Relaxed structures: monolayer Bi2Te3 on Cu(110)

The learned potential PET-MAD placed the sheet on the contact. DFT then relaxed the sheet and the contact's outer planes.

The sheet on a slab of the contact (Bi12Cu77Te18), relaxed in r2SCAN+rVV10:
107
Lattice="0 7.5726 0 -13.1162 0 0 0 0 31.2562" pbc="T T F"
Cu 0 0 7.007
Cu -10.731 0.688 7.007
Cu -8.347 1.377 7.007
Cu -5.962 2.065 7.007
Cu -3.577 2.754 7.007
Cu -1.192 3.442 7.007
Cu -11.924 4.13 7.007
Cu -9.539 4.819 7.007
Cu -7.154 5.507 7.007
Cu -4.769 6.196 7.007
Cu -2.385 6.884 7.007
Cu -6.558 0 8.129
Cu -4.173 0.688 8.129
Cu -1.789 1.377 8.129
Cu -12.52 2.065 8.129
Cu -10.135 2.754 8.129
Cu -7.75 3.442 8.129
Cu -5.366 4.13 8.129
Cu -2.981 4.819 8.129
Cu -0.596 5.507 8.129
Cu -11.328 6.196 8.129
Cu -8.943 6.884 8.129
Cu 0 0 9.445
Cu -10.731 0.688 9.445
Cu -8.347 1.377 9.445
Cu -5.962 2.065 9.445
Cu -3.577 2.754 9.445
Cu -1.192 3.442 9.445
Cu -11.924 4.13 9.445
Cu -9.539 4.819 9.445
Cu -7.154 5.507 9.445
Cu -4.769 6.196 9.445
Cu -2.385 6.884 9.445
Cu -6.558 0 10.669
Cu -4.173 0.688 10.669
Cu -1.789 1.377 10.669
Cu -12.52 2.065 10.669
Cu -10.135 2.754 10.669
Cu -7.75 3.442 10.669
Cu -5.366 4.13 10.669
Cu -2.981 4.819 10.669
Cu -0.596 5.507 10.669
Cu -11.328 6.196 10.669
Cu -8.943 6.884 10.669
Cu 0 0 11.939
Cu -10.731 0.688 11.939
Cu -8.347 1.377 11.939
Cu -5.962 2.065 11.939
Cu -3.577 2.754 11.939
Cu -1.192 3.442 11.939
Cu -11.924 4.13 11.939
Cu -9.539 4.819 11.939
Cu -7.154 5.507 11.939
Cu -4.769 6.196 11.939
Cu -2.385 6.884 11.939
Cu -6.556 0.024 13.189
Cu -4.174 0.672 13.193
Cu -1.789 1.375 13.184
Cu -12.508 2.062 13.193
Cu -10.137 2.744 13.191
Cu -7.741 3.444 13.188
Cu -5.365 4.134 13.186
Cu -2.993 4.819 13.187
Cu -0.597 5.515 13.184
Cu -11.342 6.196 13.194
Cu -8.941 6.882 13.193
Cu -0.007 0.004 14.432
Cu -10.729 0.679 14.434
Cu -8.33 1.364 14.361
Cu -5.941 2.077 14.425
Cu -3.565 2.761 14.352
Cu -1.223 3.479 14.387
Cu -11.926 4.12 14.436
Cu -9.514 4.78 14.395
Cu -7.159 5.499 14.356
Cu -4.789 6.204 14.423
Cu -2.404 6.895 14.364
Te -10.919 6.077 16.198
Te -12.977 2.191 16.251
Te -8.646 2.26 16.695
Te -4.324 2.273 16.712
Te -2.091 6.036 16.706
Te -6.389 6.103 16.697
Bi -10.864 0.974 18.346
Bi -12.911 4.715 18.297
Bi -8.764 4.906 18.343
Bi -1.986 1.018 18.375
Bi -6.514 1.044 18.545
Bi -4.286 4.777 18.489
Te -10.812 3.466 20.367
Te -6.53 3.585 20.433
Te -2.032 3.551 20.439
Te -13.013 7.243 20.402
Te -8.682 7.312 20.416
Te -4.229 7.355 20.47
Bi -13.021 2.208 22.47
Bi -8.648 2.264 22.544
Bi -4.262 2.33 22.474
Bi -10.85 5.987 22.528
Bi -6.435 6.112 22.521
Bi -2.082 6.056 22.498
Te -10.833 0.947 24.212
Te -6.439 1.042 24.235
Te -2.092 1.035 24.205
Te -13.009 4.741 24.215
Te -8.633 4.779 24.233
Te -4.271 4.83 24.236

The sheet on a slab of the contact (Bi12Cu88Te18), relaxed in r2SCAN+rVV10:
118
Lattice="0 7.5726 0 -13.1162 0 0 0 0 32.5185" pbc="T T F"
Cu -6.558 0 7.039
Cu -4.173 0.688 7.039
Cu -1.789 1.377 7.039
Cu -12.52 2.065 7.039
Cu -10.135 2.754 7.039
Cu -7.75 3.442 7.039
Cu -5.366 4.13 7.039
Cu -2.981 4.819 7.039
Cu -0.596 5.507 7.039
Cu -11.328 6.196 7.039
Cu -8.943 6.884 7.039
Cu 0 0 8.162
Cu -10.731 0.688 8.162
Cu -8.347 1.377 8.162
Cu -5.962 2.065 8.162
Cu -3.577 2.754 8.162
Cu -1.192 3.442 8.162
Cu -11.924 4.13 8.162
Cu -9.539 4.819 8.162
Cu -7.154 5.507 8.162
Cu -4.769 6.196 8.162
Cu -2.385 6.884 8.162
Cu -6.558 0 9.464
Cu -4.173 0.688 9.464
Cu -1.789 1.377 9.464
Cu -12.52 2.065 9.464
Cu -10.135 2.754 9.464
Cu -7.75 3.442 9.464
Cu -5.366 4.13 9.464
Cu -2.981 4.819 9.464
Cu -0.596 5.507 9.464
Cu -11.328 6.196 9.464
Cu -8.943 6.884 9.464
Cu 0 0 10.702
Cu -10.731 0.688 10.702
Cu -8.347 1.377 10.702
Cu -5.962 2.065 10.702
Cu -3.577 2.754 10.702
Cu -1.192 3.442 10.702
Cu -11.924 4.13 10.702
Cu -9.539 4.819 10.702
Cu -7.154 5.507 10.702
Cu -4.769 6.196 10.702
Cu -2.385 6.884 10.702
Cu -6.558 0 11.944
Cu -4.173 0.688 11.944
Cu -1.789 1.377 11.944
Cu -12.52 2.065 11.944
Cu -10.135 2.754 11.944
Cu -7.75 3.442 11.944
Cu -5.366 4.13 11.944
Cu -2.981 4.819 11.944
Cu -0.596 5.507 11.944
Cu -11.328 6.196 11.944
Cu -8.943 6.884 11.944
Cu 0 0 13.196
Cu -10.731 0.688 13.196
Cu -8.347 1.377 13.196
Cu -5.962 2.065 13.196
Cu -3.577 2.754 13.196
Cu -1.192 3.442 13.196
Cu -11.924 4.13 13.196
Cu -9.539 4.819 13.196
Cu -7.154 5.507 13.196
Cu -4.769 6.196 13.196
Cu -2.385 6.884 13.196
Cu -12.517 2.074 14.448
Cu -0.593 5.508 14.45
Cu -6.546 0.002 14.452
Cu -4.173 0.692 14.451
Cu -1.799 1.379 14.452
Cu -10.148 2.752 14.461
Cu -7.751 3.439 14.461
Cu -5.364 4.153 14.454
Cu -2.982 4.805 14.459
Cu -11.316 6.193 14.46
Cu -8.946 6.873 14.453
Cu -0.03 0.04 15.64
Cu -5.964 2.063 15.608
Cu -1.21 3.453 15.604
Cu -7.14 5.497 15.606
Cu -2.371 6.89 15.593
Cu -10.729 0.683 15.692
Cu -8.314 1.329 15.652
Cu -3.592 2.76 15.67
Cu -11.932 4.127 15.692
Cu -9.543 4.815 15.694
Cu -4.746 6.208 15.679
Te -9.705 2.658 17.416
Te -11.71 6.316 17.439
Te -0.831 2.627 17.932
Te -5.135 2.701 17.918
Te -7.382 6.441 17.912
Te -3.062 6.434 17.953
Bi -11.665 1.275 19.522
Bi -7.514 1.519 19.567
Bi -9.589 5.143 19.563
Bi -0.721 5.178 19.608
Bi -3.035 1.376 19.712
Bi -5.26 5.221 19.776
Te -9.551 0.069 21.579
Te -5.284 0.185 21.643
Te -11.744 3.824 21.606
Te -7.431 3.913 21.633
Te -0.784 0.145 21.66
Te -2.967 3.952 21.678
Bi -9.589 2.576 23.748
Bi -0.815 2.653 23.714
Bi -11.765 6.369 23.686
Bi -3.01 6.502 23.692
Bi -5.176 2.707 23.752
Bi -7.392 6.434 23.781
Te -11.747 1.329 25.428
Te -3.01 1.427 25.45
Te -9.578 5.121 25.433
Te -0.838 5.207 25.418
Te -7.371 1.382 25.461
Te -5.187 5.208 25.461
